Relaxed structures: Sr2Sc2CAs2

In Sr2Sc2CAs2, every Sr atom was replaced by Ca, Ba or Eu. Each began in the structure of Sr2Sc2CAs2, and the atoms and the lattice relaxed within its symmetry.

Ca2Sc2CAs2 (P-6m2), held on the lattice of Sr2Sc2CAs2, relaxed in PBEsol (VASP):
{"group": "P-6m2", "cell": {"a": 4.011, "c": 12.473}, "sites": [["As", "2h", "1/3", "2/3", 0.3679], ["C", "1e", "2/3", "1/3", 0], ["Ca", "2i", "2/3", "1/3", 0.2205], ["Sc", "1c", "1/3", "2/3", 0], ["Sc", "1f", "2/3", "1/3", 0.5]]}
